Relaxed structures: Ag3Sn with Zn on 7 of 18 Ag sites

The cell and atoms relaxed within their starting symmetry. The learned potential PET-MAD chose the sites of any additives.

The crystal (Ag11Sn6Zn7), relaxed in r2SCAN:
24
Lattice="7.3201 -0.3377 0.5797 3.0376 6.6168 0.081 1.2319 1.2762 9.2087" pbc="T T T"
Ag 4.48 4.732 0.511
Ag 2.38 2.794 0.954
Zn 4.226 0.822 1.436
Sn 6.722 2.399 1.575
Zn 1.548 0.445 1.942
Sn 9.374 5.186 2.527
Ag 6.363 5.157 2.684
Ag 4.372 3.129 3.023
Zn 1.65 2.991 3.533
Ag 6.97 0.859 4.201
Sn 3.727 0.666 4.533
Zn 4.301 5.711 4.462
Sn 6.419 3.515 5.338
Ag 8.829 5.117 5.387
Ag 3.364 3.369 5.643
Zn 1.202 1.598 5.85
Ag 5.693 1.038 6.779
Zn 6.845 5.759 7.232
Sn 3.756 5.72 7.345
Ag 8.587 3.787 7.976
Sn 3.23 1.866 8.229
Ag 5.667 3.525 8.212
Ag 7.482 1.363 8.999
Zn 8.494 6.219 9.321
